Relaxed structures: P4/nmm BiOF(001) on Fd-3m Si(100)

5 cells of BiOF(001) on 5 of Si(100), with [210] along [01-3]; the film is strained by +3.0% and +3.0% in the plane and −2.8% along its normal. The learned potential PET-MAD placed the film on the substrate, for up to three pairs of terminations. DFT then relaxed up to 6 Å on each side of the interface, with the rest of the substrate held and the rest of the film rigid, and the same atoms of each slab alone.

The interface (30 Bi, 30 F, 10 H, 30 O and 85 Si atoms), relaxed in r2SCAN+rVV10:
185
Lattice="3.8403 7.6806 0 -7.6806 3.8403 0 0 0 56" pbc="T T F"
H -1.918 1.659 7.146
H -5.758 5.5 7.146
H -1.918 5.5 7.146
H 1.923 5.5 7.146
H -1.918 9.34 7.146
H -5.766 3.691 8.296
H -1.926 3.691 8.296
H -5.766 7.531 8.296
H -1.926 7.531 8.296
H 1.915 7.531 8.296
Si -1.921 2.223 8.52
Si -5.761 6.063 8.52
Si -1.92 6.063 8.52
Si 1.92 6.063 8.52
Si -1.921 9.904 8.52
Si -0.001 1.895 9.811
Si -3.842 5.736 9.811
Si -0.001 5.736 9.811
Si -3.842 9.576 9.811
Si -0.001 9.576 9.811
Si -3.84 3.818 11.167
Si 0 3.818 11.167
Si -3.84 7.658 11.167
Si 0 7.658 11.167
Si -3.84 11.498 11.167
Si -5.761 3.842 12.523
Si -1.921 3.842 12.523
Si 1.92 3.842 12.523
Si -1.921 7.683 12.523
Si 1.92 7.683 12.523
Si -1.92 1.92 13.878
Si -5.76 5.76 13.878
Si -1.92 5.76 13.878
Si 1.92 5.76 13.878
Si -1.92 9.601 13.878
Si -3.84 1.92 15.236
Si 0 1.92 15.236
Si -3.84 5.76 15.236
Si 0 5.76 15.236
Si -3.84 9.601 15.236
Si 0 0 16.593
Si -3.84 3.84 16.593
Si 0 3.84 16.593
Si -3.84 7.681 16.593
Si 0 7.681 16.593
Si -5.76 3.84 17.951
Si -1.92 3.84 17.951
Si 1.92 3.84 17.951
Si -1.92 7.681 17.951
Si 1.92 7.681 17.951
Si -1.92 1.92 19.309
Si -5.76 5.76 19.309
Si -1.92 5.76 19.309
Si 1.92 5.76 19.309
Si -1.92 9.601 19.309
Si -3.84 1.92 20.667
Si 0 1.92 20.667
Si -3.84 5.76 20.667
Si 0 5.76 20.667
Si -3.84 9.601 20.667
Si 0 0 22.024
Si -3.84 3.84 22.024
Si 0 3.84 22.024
Si -3.84 7.681 22.024
Si 0 7.681 22.024
Si -5.76 3.84 23.382
Si -1.92 3.84 23.382
Si 1.92 3.84 23.382
Si -1.92 7.681 23.382
Si 1.92 7.681 23.382
Si -1.92 1.92 24.74
Si -5.76 5.76 24.74
Si -1.92 5.76 24.74
Si 1.92 5.76 24.74
Si -1.92 9.601 24.74
Si 0.011 1.84 26.1
Si -3.846 1.989 26.08
Si -0.003 5.707 26.066
Si -3.849 5.831 26.111
Si -3.829 9.588 26.143
Si -0.012 7.684 27.301
Si -0.019 3.756 27.411
Si -3.853 3.934 27.462
Si -3.807 7.706 27.573
Si -3.81 11.475 27.556
Si 1.828 7.683 28.735
Si 1.859 3.849 28.84
Si -1.915 3.894 28.781
Si -1.777 7.599 28.835
Si -5.703 3.843 28.96
Si 1.033 5.798 29.891
Si -2.466 1.928 29.977
Si -1.087 9.524 30.032
Si -1.318 5.704 30.202
Si -6.053 5.821 30.245
F -4.885 5.947 31.428
F 1.536 5.94 31.468
F -1.662 9.292 31.575
Bi -0.584 2.342 31.912
F -0.463 0.244 32.436
F -3.25 3.569 32.462
Bi -2.508 5.654 33.386
Bi 0.618 8.164 33.443
Bi -5.537 3.597 33.523
Bi -4.719 8.867 33.512
O -0.845 6.917 34.435
O 1.782 6.591 34.526
O -0.592 9.679 34.545
O -1.403 4.333 34.645
O -3.605 7.309 34.6
O -3.255 10.033 34.628
O -1.812 1.517 34.679
O 1.469 3.995 34.66
O -4.072 4.712 34.723
O -6.64 4.995 34.822
Bi 0.111 5.402 35.792
Bi -2.747 3.06 35.886
Bi -5.202 6.307 35.872
Bi 3.31 7.795 35.854
Bi -2.072 8.524 36.085
F -0.436 2.804 36.756
F -5.631 3.062 36.839
F -2.234 6.056 36.794
F 0.33 8.195 36.765
F -4.362 8.825 36.825
F -2.821 3.105 38.558
F 0.251 5.409 38.558
F -5.126 6.177 38.558
F 3.323 7.713 38.558
F -2.053 8.481 38.558
Bi -0.146 2.726 39.418
Bi -5.522 3.494 39.418
Bi -2.45 5.798 39.418
Bi 0.622 8.102 39.418
Bi -4.754 8.871 39.418
O -1.679 1.573 40.67
O 1.393 3.877 40.67
O -1.294 4.261 40.671
O -3.983 4.645 40.67
O -6.671 5.029 40.671
O 1.778 6.565 40.671
O -0.911 6.949 40.67
O -3.598 7.333 40.671
O -0.526 9.637 40.671
O -3.215 10.022 40.67
Bi -2.837 3.115 41.923
Bi 0.235 5.419 41.923
Bi -5.141 6.187 41.923
Bi 3.308 7.723 41.923
Bi -2.069 8.491 41.923
F -0.129 2.716 42.785
F -5.505 3.483 42.785
F -2.433 5.788 42.785
F 0.639 8.092 42.785
F -4.737 8.86 42.785
F -0.487 0.252 44.55
F -2.791 3.324 44.55
F 0.281 5.628 44.55
F -5.095 6.396 44.55
F -2.023 8.7 44.55
Bi -0.185 2.55 45.447
Bi -5.561 3.318 45.447
Bi -2.489 5.623 45.447
Bi 0.583 7.927 45.447
Bi -4.793 8.695 45.447
O -1.7 1.523 46.695
O 1.372 3.827 46.695
O -1.309 4.21 46.698
O -4.004 4.595 46.695
O -6.686 4.978 46.698
O 1.763 6.514 46.698
O -0.932 6.899 46.695
O -3.613 7.282 46.698
O -0.541 9.586 46.698
O -3.236 9.972 46.695
Bi -2.885 2.837 47.976
Bi 0.187 5.141 47.976
Bi -5.189 5.91 47.976
Bi 3.26 7.446 47.976
Bi -2.117 8.214 47.976
F -0.09 3.03 48.831
F -5.466 3.798 48.831
F -2.394 6.102 48.831
F 0.678 8.406 48.831
F -4.698 9.174 48.831

The strained slab of P4/nmm BiOF(001) alone (30 Bi, 30 F and 30 O atoms), relaxed in r2SCAN+rVV10:
90
Lattice="3.8403 7.6806 0 -7.6806 3.8403 0 0 0 30.24" pbc="T T F"
F -3.224 2.876 6.966
F 0.581 5.099 6.999
F -5.422 6.378 6.993
F 2.984 7.405 6.974
F -1.863 8.868 6.994
Bi 0.184 2.846 7.804
Bi -5.372 3.304 7.788
Bi -4.814 9.059 7.811
Bi -2.418 5.84 7.919
Bi 0.71 8.215 7.855
O -1.255 4.309 9.045
O -0.889 6.967 9.041
O -1.69 1.576 9.096
O -3.914 4.67 9.065
O -6.638 5.098 9.133
O 1.783 6.573 9.148
O -3.533 7.316 9.08
O -3.203 10.053 9.098
O 1.458 3.905 9.195
O -0.501 9.666 9.178
Bi -2.661 3.146 10.331
Bi -5.045 6.225 10.318
Bi 0.203 5.582 10.401
Bi 3.442 7.801 10.35
Bi -2.113 8.555 10.412
F -0.385 2.654 11.242
F -2.257 5.798 11.221
F -5.761 3.388 11.262
F 0.462 7.855 11.257
F -4.468 8.711 11.251
F -2.815 3.108 13.025
F 0.257 5.412 13.025
F -5.119 6.18 13.025
F 3.329 7.716 13.025
F -2.047 8.485 13.025
Bi -0.14 2.729 13.884
Bi -5.516 3.497 13.884
Bi -2.444 5.801 13.884
Bi 0.628 8.106 13.884
Bi -4.748 8.874 13.884
O -1.673 1.576 15.137
O 1.4 3.88 15.137
O -1.288 4.264 15.137
O -3.977 4.648 15.137
O -6.664 5.032 15.137
O 1.784 6.568 15.137
O -0.905 6.952 15.137
O -3.592 7.336 15.137
O -0.52 9.64 15.137
O -3.209 10.025 15.137
Bi -2.831 3.118 16.39
Bi 0.242 5.422 16.39
Bi -5.135 6.19 16.39
Bi 3.314 7.726 16.39
Bi -2.063 8.494 16.39
F -0.123 2.719 17.251
F -5.499 3.487 17.251
F -2.427 5.791 17.251
F 0.645 8.095 17.251
F -4.731 8.863 17.251
F -0.481 0.255 19.016
F -2.785 3.327 19.016
F 0.287 5.631 19.016
F -5.089 6.399 19.016
F -2.017 8.703 19.016
Bi -0.178 2.554 19.914
Bi -5.555 3.322 19.914
Bi -2.483 5.626 19.914
Bi 0.59 7.93 19.914
Bi -4.787 8.698 19.914
O -1.694 1.526 21.162
O 1.378 3.83 21.162
O -1.303 4.213 21.164
O -3.998 4.598 21.162
O -6.679 4.981 21.164
O 1.769 6.517 21.164
O -0.926 6.903 21.162
O -3.607 7.285 21.164
O -0.535 9.589 21.164
O -3.23 9.975 21.162
Bi -2.878 2.84 22.443
Bi 0.194 5.145 22.443
Bi -5.183 5.913 22.443
Bi 3.266 7.449 22.443
Bi -2.11 8.217 22.443
F -0.083 3.033 23.297
F -5.46 3.801 23.297
F -2.388 6.105 23.297
F 0.685 8.409 23.297
F -4.692 9.178 23.297
